Relaxed structures: amorphous Bi65Pb25Ti10 oxide

A learned potential made each cell by melting and quenching, and DFT then relaxed it at 0 K.

A cell of the glass, with its volume free (Bi26O57Pb10Ti4), relaxed in r2SCAN+rVV10:
97
Lattice="12.1192 0 0 0 12.1192 0 0 0 12.1192" pbc="T T T"
Bi 2.399 0.658 0.335
Bi 5.104 9.701 0.319
Pb 8.082 0.686 0.425
Pb 8.795 7.737 0.372
O 9.619 11.181 0.356
Bi 5.03 3.138 0.46
O 6.582 8.101 0.496
O 6.142 11.628 0.72
O 0.705 5.212 0.961
Ti 11.25 11.909 1
O 5.24 5.244 1.444
Bi 2.791 6.042 1.394
Bi 11.229 2.886 1.516
O 4.213 7.824 1.459
O 3.453 2.314 1.609
O 0.802 0.95 1.735
O 9.277 3.9 1.724
Ti 5.856 6.824 1.936
O 11.767 10.5 1.976
O 7.714 6.549 2.24
Pb 11.702 8.171 2.24
O 2.805 10.725 2.258
O 10.366 0.995 2.453
O 1.726 7.647 2.678
O 5.66 9.774 2.715
Bi 5.462 11.85 3.028
Pb 7.942 9.42 3.196
O 2.921 5.175 3.334
Bi 3.489 8.861 3.426
Bi 8.708 5.073 3.498
O 10.343 6.392 3.472
Bi 1.219 11.575 3.459
O 7.532 11.64 3.631
O 5.303 7.003 3.714
Pb 0.585 4.943 3.811
Pb 8.671 1.473 3.923
Pb 3.484 2.829 3.999
O 2.804 0.719 4.289
O 11.216 8.734 4.345
O 10.395 3.693 5.013
O 2.283 10.221 5.028
O 1.589 3.378 5.089
Bi 4.319 5.951 5.239
Ti 10.657 7.192 5.223
O 5.013 11.146 5.17
O 7.798 8.725 5.323
Pb 11.864 1.978 5.56
O 0.095 6.31 5.637
O 9.438 0.655 5.834
O 9.08 6.219 5.775
O 3.264 7.681 5.818
Bi 10.142 10.458 5.992
O 6.277 6.094 6.203
Bi 3.245 11.709 6.19
Bi 1.287 8.54 6.39
Ti 7.554 7.274 6.519
Bi 6.592 10.52 6.689
O 10.468 8.374 6.783
O 11.999 11.099 6.75
Bi 9.638 4.22 7.04
O 11.339 2.881 7.519
Bi 0.941 5.254 7.655
O 6.476 8.518 7.668
O 2.185 10.013 7.753
O 6.619 0.419 7.853
O 4.719 10.757 7.93
O 8.973 10.865 7.867
Bi 8.776 0.972 7.96
O 10.996 5.506 8.066
O 8.314 6.801 8.213
O 1.276 7.242 8.222
Bi 0.649 11.483 8.69
Pb 10.395 7.583 8.864
Bi 3.789 9.116 8.949
O 10.708 0.423 9.195
O 9.249 3.124 9.606
O 11.91 9.801 9.561
Bi 6.877 7.597 9.67
Bi 5.738 11.98 9.779
O 1.134 4.689 9.861
Bi 11.302 2.438 9.971
Bi 2.963 3.17 9.961
O 5.701 9.691 10.229
Bi 9.605 10.711 10.169
O 7.903 0.086 10.302
O 8.445 8.78 10.356
O 2.88 10.293 10.48
O 4.492 1.828 10.842
O 8.427 6.096 11.03
O 1.575 2.106 11.106
Bi 12.117 5.827 11.25
Pb 1.058 9.487 11.436
Bi 8.607 4.068 11.474
O 3.733 4.395 11.466
O 10.758 4.251 11.566
O 0.393 11.572 11.697
O 10.676 1.614 12.014

A cell of the glass, with its volume free (Bi26O57Pb10Ti4), relaxed in r2SCAN+rVV10:
97
Lattice="12.3919 0 0 0 12.3919 0 0 0 12.3919" pbc="T T T"
O 3.42 2.769 0.045
O 11.18 9.859 0.049
Pb 4.042 4.96 0.142
O 0.398 12.134 0.12
Pb 1.004 8.142 0.222
O 3.326 8.394 0.198
Bi 9.192 9.987 0.848
O 6.989 1.528 0.881
O 10 12.209 0.948
O 5.953 8.647 1.003
O 3.962 0.338 1.165
Bi 11.148 2.315 1.346
O 5.993 4.421 1.316
Bi 10.456 6.181 1.304
Ti 11.858 11.393 1.444
O 8.653 5.13 1.481
O 11.551 4.368 1.685
Bi 7.011 6.642 1.686
O 8.842 7.969 1.681
Ti 4.291 8.53 1.743
Pb 5.788 11.582 1.777
Bi 2.993 2.136 2.044
O 2.887 4.365 2.224
O 0.81 10.335 2.189
Bi 6.822 2.799 2.61
O 4.308 6.968 2.607
O 4.048 10.119 2.588
O 10.416 10.137 2.576
O 11.762 0.242 2.885
O 9.639 2.207 2.858
O 4.821 2.261 3.115
Bi 9.454 0.006 3.5
Bi 3.979 5.254 3.822
O 10.294 6.4 3.806
Bi 0.27 9.2 3.857
Bi 9.282 8.351 4.006
Bi 12.248 5.448 4.096
O 7.235 7.639 4.211
O 5.544 11.454 4.209
O 7.623 1.187 4.408
O 2.268 9.251 4.436
Ti 3.83 10.537 4.524
O 2.253 6.09 4.676
Pb 0.26 0.51 4.947
O 2.937 11.997 5.023
Bi 9.593 2.892 5.113
O 11.623 3.692 5.16
O 8.794 10.796 5.235
O 10.391 0.912 5.315
O 11.955 10.699 5.277
O 4.712 6.732 5.74
Bi 3.296 1.708 5.803
O 4.505 9.487 5.843
Bi 6.674 12.263 5.763
O 12.34 6.485 6.002
Pb 6.054 3.804 6.055
Bi 2.815 7.666 6.095
Bi 6.374 7.967 6.085
O 10.013 8.43 6.24
O 5.301 1.434 6.341
Bi 10.271 10.454 6.649
O 3.806 3.813 6.727
O 7.167 5.991 6.831
Pb 10.052 6.325 7.08
O 8.721 2.591 7.239
Bi 0.894 4.84 7.223
O 2.052 1.09 7.394
O 2.406 6.18 7.845
O 6.217 3.709 8.226
O 11.929 5.865 8.637
Ti 7.828 2.983 8.731
Bi 3.845 4.408 8.804
O 8.635 7.352 8.761
Bi 6.98 6.054 8.948
O 1.733 3.849 9.179
Bi 0.721 7.842 9.174
Bi 1.804 1.611 9.407
O 3.836 2.29 9.371
O 8.4 4.568 9.548
O 11.202 8.743 9.486
O 7.65 1.786 10.059
Pb 11.916 10.839 10.55
Pb 11.992 4.819 10.678
Pb 9.448 7.995 10.664
O 3.018 0.284 10.752
O 1.243 9.479 10.827
O 0.925 6.654 10.912
O 5.504 3.861 11.004
Bi 4.856 1.69 11.187
Pb 5.215 8.809 11.233
O 10.304 6.122 11.45
Bi 8.512 0.823 11.891
Bi 7.533 4.292 11.89
O 7.023 6.406 11.865
O 4.946 10.822 11.919
O 9.688 2.507 12.15
Bi 2.826 11.311 12.336

A cell of the glass, with its volume free (Bi26O57Pb10Ti4), relaxed in r2SCAN+rVV10:
97
Lattice="12.2078 0 0 0 12.2078 0 0 0 12.2078" pbc="T T T"
Ti 1.805 2.384 0.371
Pb 2.59 5.661 0.534
O 12.002 8.03 0.456
O 3.285 1.269 0.602
O 1.368 11.078 0.716
Bi 8.028 2.847 1.071
O 7.475 0.603 1.194
Bi 9.288 6.277 1.198
O 5.174 5.224 1.375
O 7.227 6.91 1.547
O 0.594 1.984 1.616
O 10.061 3.148 1.569
Pb 1.463 8.902 1.565
Bi 7.034 9.068 1.606
O 9.251 8.582 1.673
O 2.779 3.577 1.79
Bi 4.837 2.921 1.933
Bi 3.237 11.766 1.995
Pb 11.912 12.004 2.039
O 5.526 8.375 3.029
O 4.375 1.08 3.197
O 0.08 4.307 3.179
Bi 6.061 6.026 3.231
O 0.141 9.838 3.208
Bi 7.283 0.149 3.263
O 1.632 0.171 3.262
Bi 1.382 2.572 3.545
O 8.409 1.923 3.631
Bi 10.321 3.44 3.605
O 8.178 5.336 3.616
O 8.937 11.05 3.637
O 3.083 9.901 3.731
O 5.524 3.687 3.796
Bi 0.683 6.335 3.875
Bi 10.005 9.135 3.936
O 11.623 1.81 4.149
O 10.83 6.69 4.352
Bi 5.054 10.001 4.498
O 8.203 8.026 4.884
Bi 1.408 10.232 5.031
O 1.422 8.09 5.147
Bi 10.372 0.069 5.297
Pb 7.353 3.037 5.328
Pb 4.211 1.51 5.387
Bi 9.07 6.216 5.41
O 6.337 1.065 5.567
O 1.426 5.415 5.581
O 10.548 10.111 5.888
O 3.768 11.538 5.89
O 4.97 8.834 6.202
O 8.941 1.199 6.438
Bi 2.375 7.289 6.878
Pb 1.248 1.175 7.025
O 11.448 0.301 7.208
Bi 6.866 8.251 7.216
O 7.754 10.16 7.205
O 2.246 9.411 7.346
Pb 12.152 4.91 7.359
Bi 7.214 0.433 7.717
O 9.289 7.82 7.738
O 0.491 7.057 7.786
Bi 3.807 10.707 7.889
Bi 9.825 9.925 8.024
O 7.255 2.664 8.223
Pb 10.248 1.818 8.348
O 2.143 12.025 8.472
O 5.11 1.118 8.742
O 0.531 2.367 8.699
Bi 5.14 3.298 8.657
O 1.699 4.738 8.767
O 5.722 8.888 8.967
O 9.034 0.085 9.069
O 10.644 5.759 9.402
O 7.831 6.195 9.446
Ti 9.416 7.094 9.505
Ti 1.715 3.277 9.804
O 11.002 8.53 9.829
O 3.44 2.677 9.948
Bi 8.313 4.016 9.982
Pb 0.378 6.909 10.05
O 8.395 9.253 9.997
Ti 6.668 9.561 10.338
O 6.154 3.932 10.446
Bi 1.442 11.61 10.535
O 6.527 11.421 10.57
O 3.522 11.348 10.751
Bi 4.87 0.751 10.87
O 1.214 1.42 11.089
O 3.886 5.842 11.074
O 8.461 2.148 11.315
Pb 8.656 12.141 11.345
O 9.412 7.285 11.528
O 1.456 3.965 11.575
Bi 5.926 6.007 11.569
O 6.18 8.679 11.877
Bi 10.413 9.133 11.867
O 8.186 4.822 12.109

A cell of the glass, with its volume free (Bi26O57Pb10Ti4), relaxed in r2SCAN+rVV10:
97
Lattice="12.1214 0 0 0 12.1214 0 0 0 12.1214" pbc="T T T"
O 8.854 8.319 0.065
O 4.935 8.315 0.327
Bi 7.615 4.144 0.354
Pb 0.401 4.326 0.379
Bi 2.329 7.592 0.472
O 5.695 5.239 0.651
Pb 4.608 10.653 0.729
Pb 9.281 10.381 0.775
Bi 10.482 7.208 1
O 2.488 9.774 1.057
O 11.296 1.916 1.187
O 11.947 11.039 1.312
O 6.982 2.42 1.506
O 1.717 3.117 1.706
O 0.551 7.643 1.73
O 7.503 11.073 1.868
Bi 0.934 1.089 2.029
O 3.469 6.821 2.113
Bi 5.603 7.261 2.127
O 8.709 4.483 2.156
O 10.305 8.972 2.309
Pb 8.96 2.059 2.693
Bi 0.121 9.659 2.852
Bi 3.672 4.1 3.109
O 5.888 9.189 3.137
O 4.997 11.836 3.24
Ti 6.651 11.109 3.471
O 11.767 1.867 3.888
Bi 7.63 5.21 4.089
O 7.585 0.459 4.222
O 5.567 4.4 4.162
Bi 0.714 3.748 4.345
O 2.615 2.682 4.434
O 4.843 7.096 4.369
O 2.615 5.335 4.473
Bi 2.755 7.543 4.463
O 11.259 10.979 4.485
O 8.307 3.22 4.595
Bi 3.375 11.413 4.663
Bi 6.255 2.007 5.089
O 7.482 7.541 5.119
Ti 6 8.594 5.083
O 4.018 9.503 5.244
O 6.785 10.297 5.224
Bi 10.753 0.667 5.323
O 4.569 0.474 5.912
Pb 4.804 5.459 6.295
O 0.246 3.872 6.366
O 7.204 4.903 6.352
Bi 10.73 9.214 6.444
O 0.402 1.032 6.483
O 9.669 5.952 6.492
O 2.768 7.266 6.574
O 2.046 10.897 6.733
O 4.788 3.172 6.815
Bi 3.172 1.887 6.917
O 7.367 1.94 6.938
Bi 8.896 3.674 6.862
Pb 11.904 6.197 6.908
O 5.607 8.157 6.896
Pb 7.486 11.242 7.126
Bi 7.942 7.041 7.279
O 8.822 9.153 7.325
O 11.14 11.016 7.459
Bi 3.726 8.977 7.58
Ti 0.736 11.726 7.556
O 5.41 10.716 8.015
O 11.498 8.238 8.213
Bi 0.001 2.946 8.368
O 2.05 3.221 8.693
O 4.25 1.206 8.778
Bi 6.144 2.759 8.83
O 11.594 5.012 8.752
O 8.292 4 8.919
O 1.19 0.419 9.152
Pb 2.664 5.622 9.304
O 9.049 7.009 9.401
Ti 5.217 11.639 9.517
O 6.707 0.597 9.617
O 4.077 7.82 9.597
O 4.57 4.559 9.854
Bi 10.187 8.681 9.894
Pb 9.831 5.081 10.163
Bi 2.618 1.447 10.379
Bi 5.907 8.137 10.55
O 11.969 2.934 10.73
O 5.9 10.254 10.687
O 3.674 11.682 10.743
O 6.07 2.686 11.169
O 11.478 7.681 11.271
Bi 10.967 1.195 11.385
Pb 1.127 10.556 11.547
O 2.355 5.234 11.588
O 8.934 2.018 11.654
Bi 4.251 3.959 11.839
Bi 7.1 0.961 11.939
O 1.252 0.619 11.975

A cell of the glass, with its volume free (Bi26O57Pb10Ti4), relaxed in r2SCAN+rVV10:
97
Lattice="11.949 0 0 0 11.949 0 0 0 11.949" pbc="T T T"
O 0.778 9.018 0.016
Bi 11.011 11.012 0.005
Pb 7.537 5.376 0.202
O 1.123 11.935 0.172
O 4.904 6.983 0.346
O 8.221 11.176 0.573
O 0.924 2.511 0.738
Pb 4.653 2.735 0.982
O 3.148 4.484 1.001
Bi 2.443 9.323 1.396
Bi 1.118 4.519 1.483
O 7.838 8.4 1.484
Bi 9.986 2.754 1.562
O 9.426 4.953 1.628
O 8.086 1.667 1.685
O 3.446 1.253 2.03
Bi 4.289 6.167 2.124
O 2.336 7.227 2.137
O 10.857 0.746 2.226
Bi 1.211 0.991 2.232
Bi 10.496 8.879 2.749
O 0.67 9.804 2.71
O 11.123 6.769 2.86
Pb 7.177 11.644 3.008
O 7.166 6.103 3.112
Ti 7.097 7.896 3.063
O 5.188 8.078 3.075
O 1.075 2.981 3.332
O 4.169 10.792 3.393
Bi 9.439 5.528 3.633
O 5.697 1.651 3.67
O 9.744 2.987 3.659
O 9.337 10.694 3.843
O 8.876 7.855 4.039
Bi 3.865 0.808 4.214
Bi 1.244 7.02 4.18
Bi 10.167 0.923 4.373
O 2.597 5.376 4.403
O 6.934 9.416 4.449
Bi 4.699 9.345 4.842
Pb 0.933 10.325 4.829
O 8.019 0.964 4.918
O 2.441 8.762 4.905
O 11.127 8.929 4.903
Bi 6.757 2.89 5.031
O 11.642 4.992 5.203
Bi 1.355 3.606 5.317
O 4.606 3.616 5.522
Bi 8.911 9.444 5.507
Bi 4.44 5.688 5.949
O 4.899 11.479 5.916
O 11.824 1.875 5.952
Bi 10.929 6.214 6.825
O 6.292 2.022 6.9
O 2.733 1.19 6.972
O 6.343 5.416 7.081
Pb 7.011 11.895 7.132
Pb 9.766 2.854 7.158
O 0.931 6.825 7.183
O 10.165 11.588 7.362
Bi 0.242 0.455 7.493
O 3.204 5.043 7.508
Bi 3.462 11.27 7.592
Pb 4.178 2.826 7.73
O 8.412 7.37 8.12
O 11.213 4.601 8.157
Ti 7.48 5.861 8.433
O 8.389 1.406 8.709
O 11.096 1.776 8.735
O 8.566 4.303 8.656
O 5.13 11.808 8.789
Bi 1.562 5.739 8.94
Pb 10.065 8.904 8.853
Ti 9.667 0.134 9.194
O 8.559 10.666 9.525
Pb 6.827 2.838 9.55
O 2.772 7.343 9.607
O 2.539 11.779 9.653
O 11.922 7.355 9.82
O 11.361 11.067 9.837
O 6.514 5.877 9.948
Bi 1.584 9.165 9.957
Bi 10.237 3.99 10.207
Pb 4.898 7.728 10.28
Bi 1.507 1.536 10.682
O 9.425 5.891 10.816
Bi 4.432 11.728 10.852
O 9.807 0.818 11.11
O 3.591 1.818 11.12
O 6.44 0.996 11.167
O 9.759 8.853 11.166
O 3.376 9.513 11.17
O 8.281 3.09 11.328
O 0.165 4.963 11.426
Bi 7.755 9.441 11.481
Bi 11.092 6.931 11.761
Ti 8.066 1.068 11.905

A cell of the glass, with its volume free (Bi26O57Pb10Ti4), relaxed in r2SCAN+rVV10:
97
Lattice="12.1522 0 0 0 12.1522 0 0 0 12.1522" pbc="T T T"
Bi 1.377 8.469 0.062
O 10.05 1.123 0.183
Bi 0.05 1.931 0.207
O 11.442 8.227 0.415
Pb 3.96 11.723 0.425
O 8.659 8.697 0.501
O 3.932 9.52 0.665
O 10.981 3.592 0.805
O 3.163 5.579 1.19
O 6.023 0.055 1.33
O 5.704 7.62 1.389
Pb 3.557 3.39 1.54
O 1.318 3.236 1.703
Pb 0.114 5.227 1.791
O 8.085 2.591 1.911
O 8.262 5.913 1.861
O 10.346 10.5 1.873
O 0.054 0.81 2.006
Bi 9.445 7.661 2.168
Bi 6.108 5.537 2.256
Bi 6.877 10.085 2.445
Bi 10.135 0.398 2.518
Bi 4.012 8.191 2.545
Pb 6.537 1.338 3.172
Bi 9.016 4.008 3.257
Pb 0.661 10.524 3.381
O 8.012 8.526 3.538
O 5.02 9.829 3.509
O 7.753 11.63 3.628
Bi 0.938 2.457 3.842
O 5.044 6.629 3.755
O 3.683 3.727 3.898
O 7.086 4.659 3.993
O 10.977 2.475 4.144
O 0.876 4.536 4.209
O 11.146 11.608 4.337
Pb 2.915 5.73 4.633
O 8.229 2.443 4.762
O 0.648 8.759 4.918
O 2.043 11.556 4.892
Bi 9.342 9.865 5.383
Bi 7.68 6.954 5.451
O 9.725 7.65 5.558
Pb 3.554 10.011 5.6
Bi 10.05 1.072 5.707
Bi 4.391 2.852 5.737
O 9.083 5.067 5.689
Pb 11.335 5.806 5.85
O 2.31 2.296 6.164
Ti 8.129 3.623 6.152
O 3.994 4.82 6.443
O 7.484 9.079 6.371
Ti 0.356 8.869 6.664
Bi 1.792 0.34 6.828
O 3.889 11.846 6.845
O 6.511 3.742 7.022
O 11.05 9.923 6.958
O 8.89 11.522 6.951
O 11.541 1.314 7.235
O 9.3 2.729 7.213
O 1.818 9.68 7.431
O 0.394 7.224 7.522
O 7.274 6.613 7.731
O 11.404 4.503 7.889
Bi 1.774 4.041 7.963
Bi 5.44 5.028 8.326
Ti 11.11 2.763 8.447
Bi 7.284 8.623 8.416
O 3.79 3.355 8.575
O 5.59 1.161 8.698
Bi 9.94 11.02 8.673
Bi 4.903 11.298 8.79
Bi 2.643 7.664 8.872
Bi 7.625 1.834 9.041
O 0.698 2.624 9.141
O 9.234 9.035 9.052
O 1.766 5.621 9.506
Pb 11.692 6.349 9.641
O 8.022 11.781 9.561
O 3.217 0.145 9.708
Bi 1.577 10.811 9.722
O 6.214 3.68 9.834
O 3.34 9.606 9.793
O 10.015 2.539 9.881
O 0.979 8.322 10.058
Bi 4.495 2.33 10.285
O 3.579 6.979 10.832
O 5.547 11.193 11.015
O 7.259 1.671 11.241
O 3.017 3.775 11.305
Pb 5.293 8.45 11.44
Ti 2.596 5.506 11.536
Bi 7.457 11.797 11.731
O 1 10.551 11.783
O 0.849 5.955 11.897
Bi 9.004 2.986 11.994
Bi 10.319 9.895 12.026
